Relaxed structures from a DFT study of C on Al's site next to C on Al's site in Al2O3 (R-3c)

They can include metastable forms, forms that only their symmetry keeps from distorting, and reference structures, such as a clean host or a free molecule. Many lattices were held, and may come from another functional. Learned potentials proposed many of the starting structures, and made any amorphous part.

A supercell with the defect (74 Al, 2 C and 114 O atoms, charge +2), relaxed in r2SCAN:
190
Lattice="4.7596 10.9917 -4.3321 7.1393 -9.6178 -4.3321 -11.8989 -1.374 -4.3321" pbc="T T T"
Al -0.004 0.011 -11.093
Al -0.027 -2.729 -10.563
Al -2.387 1.367 -10.645
Al 2.394 1.371 -10.61
O -0.915 -4.153 -9.783
O -3.129 -2.897 -9.792
O -3.299 -0.021 -9.79
O -0.712 1.313 -9.789
O -3.134 2.864 -9.77
O 1.687 2.869 -9.761
O -3.109 5.402 -9.765
O -3.102 -5.402 -9.74
O 1.626 -2.843 -9.73
O 4.017 -1.263 -9.741
O -0.763 -1.207 -9.712
O 1.457 0.012 -9.742
O 6.205 -0.007 -9.746
O 4.029 1.264 -9.746
O -0.938 4.112 -9.716
Al -4.791 2.812 -8.969
Al 0.072 2.757 -8.975
Al -4.754 -5.485 -8.904
Al 0.008 -5.5 -8.917
Al -2.449 -1.465 -8.855
Al 2.375 -1.372 -8.902
Al 7.13 -1.387 -8.914
Al 4.765 2.75 -8.91
Al -2.381 6.884 -8.913
Al -4.781 -0.087 -8.523
Al 0.034 0.039 -8.476
Al -2.439 4.17 -8.482
Al -4.751 -8.231 -8.415
Al -2.364 -4.136 -8.444
Al 2.372 -4.118 -8.412
Al 4.746 -0.002 -8.414
Al 9.518 -0.006 -8.4
Al 2.381 4.107 -8.416
Al -4.765 8.242 -8.419
O -1.614 -2.663 -7.717
O -3.906 -1.392 -7.715
O -1.745 0.282 -7.697
O -3.825 -9.611 -7.583
O -1.637 -8.355 -7.588
O -6.414 -8.345 -7.59
O 0.754 -6.775 -7.598
O -4.029 -6.745 -7.554
O -6.209 -5.475 -7.561
O -1.442 -5.508 -7.586
O 0.725 -4.249 -7.582
O 5.481 -4.216 -7.589
O 7.861 -2.654 -7.602
O -6.431 -2.636 -7.592
O 3.059 -2.62 -7.566
O 5.664 -1.387 -7.595
O 10.444 -1.37 -7.569
O -6.383 -0.117 -7.599
O 3.076 -0.107 -7.58
O 7.857 -0.126 -7.602
O -3.686 1.395 -7.601
C -2.373 1.385 -7.617
O 0.693 1.512 -7.581
O 5.484 1.493 -7.587
O 10.25 1.494 -7.594
O -1.715 2.529 -7.621
O -6.11 2.705 -7.588
O 3.294 2.75 -7.575
O 8.058 2.749 -7.601
O -4.023 3.989 -7.582
O 0.652 3.961 -7.597
O 5.497 4.003 -7.571
O -6.405 5.604 -7.584
O -1.66 5.588 -7.601
O 3.109 5.59 -7.563
O -3.847 6.861 -7.586
O 0.938 6.88 -7.613
O -6.415 8.134 -7.567
O -1.687 8.122 -7.568
O -4.029 9.728 -7.582
O 3.294 -5.466 -7.546
O -4.002 -4.205 -7.548
O 0.828 -1.332 -7.532
Al -7.139 -6.865 -6.777
Al 2.406 -6.889 -6.766
Al -0.085 -2.788 -6.828
Al -4.76 -2.676 -6.834
Al 7.148 1.359 -6.786
Al -2.359 -6.865 -6.749
Al 9.513 -2.756 -6.747
Al 4.734 -2.74 -6.744
Al -7.09 1.364 -6.749
Al 2.374 1.38 -6.73
Al -4.775 5.505 -6.731
Al -0.014 5.473 -6.745
Al 4.761 5.475 -6.719
Al -2.394 9.621 -6.719
Al -4.746 -5.473 -6.252
Al 0.016 -5.505 -6.266
Al 4.765 -5.488 -6.251
Al -7.133 -1.38 -6.266
Al 7.124 -1.392 -6.28
Al -9.493 2.74 -6.253
Al 4.767 2.736 -6.255
Al 7.138 6.891 -6.278
Al 2.383 -9.629 -6.235
Al 2.33 -1.364 -6.248
Al 0.001 2.676 -6.162
Al -4.675 2.787 -6.169
Al -2.401 6.865 -6.248
Al 2.38 6.865 -6.22
O 6.365 0.107 -5.481
O -5.588 1.332 -5.465
O 4.029 -9.738 -5.404
O 1.655 -8.134 -5.43
O 6.421 -8.117 -5.394
O -0.913 -6.861 -5.411
O 3.835 -6.873 -5.428
O -3.099 -5.589 -5.395
O 1.646 -5.603 -5.414
O 6.416 -5.591 -5.395
O -5.411 -3.961 -5.399
O -0.736 -3.989 -5.415
O 4.019 -4 -5.414
O -8.054 -2.75 -5.421
O 1.351 -2.705 -5.408
O 6.207 -2.745 -5.409
O -3.044 -2.528 -5.377
O -10.243 -1.493 -5.41
O -5.453 -1.512 -5.415
O 3.997 -1.489 -5.422
C -2.386 -1.384 -5.381
O -1.073 -1.394 -5.398
O -7.835 0.107 -5.416
O 1.624 0.117 -5.398
O -10.424 1.387 -5.402
O 3.835 1.37 -5.418
O -7.819 2.621 -5.43
O 1.672 2.636 -5.404
O 6.443 2.639 -5.387
O -5.485 4.249 -5.414
O -0.757 4.205 -5.449
O 4.057 4.225 -5.398
O -3.318 5.507 -5.411
O 1.45 5.475 -5.436
O 6.214 5.526 -5.424
O -0.731 6.745 -5.443
O 4.028 6.75 -5.404
O 1.655 8.344 -5.406
O 6.402 8.363 -5.426
O 3.841 9.616 -5.397
O -3.015 -0.282 -5.3
O -0.853 1.392 -5.282
O -3.146 2.662 -5.281
Al 4.761 -8.238 -4.596
Al 2.37 -4.119 -4.594
Al -9.506 0.002 -4.582
Al 4.737 -0.015 -4.594
Al -2.396 4.136 -4.553
Al 2.391 4.123 -4.564
Al 4.76 8.236 -4.556
Al -2.321 -4.17 -4.515
Al -4.793 -0.039 -4.521
Al 0.021 0.087 -4.474
Al 2.379 -6.862 -4.109
Al 4.748 -2.749 -4.1
Al -7.135 1.371 -4.094
Al 2.402 1.389 -4.071
Al -2.31 1.464 -4.142
Al -0.006 5.484 -4.093
Al 4.77 5.493 -4.071
Al -4.832 -2.757 -4.022
Al 0.032 -2.811 -4.028
O 3.111 -5.376 -3.26
O 3.083 -2.851 -3.266
O 0.697 -1.265 -3.278
O -6.217 -0.012 -3.254
O -3.996 1.207 -3.285
O 0.932 4.119 -3.256
O 3.12 5.374 -3.251
O 0.926 -4.152 -3.241
O -1.626 -2.863 -3.228
O -4.048 -1.312 -3.207
O -1.461 0.021 -3.208
O 3.305 0.004 -3.247
O 0.775 1.267 -3.183
O -1.63 2.897 -3.206
O 3.142 2.863 -3.243
Al -2.372 -1.367 -2.352
Al 2.372 -1.362 -2.41
Al 0.015 2.766 -2.385
Al -0.008 0.014 -1.879
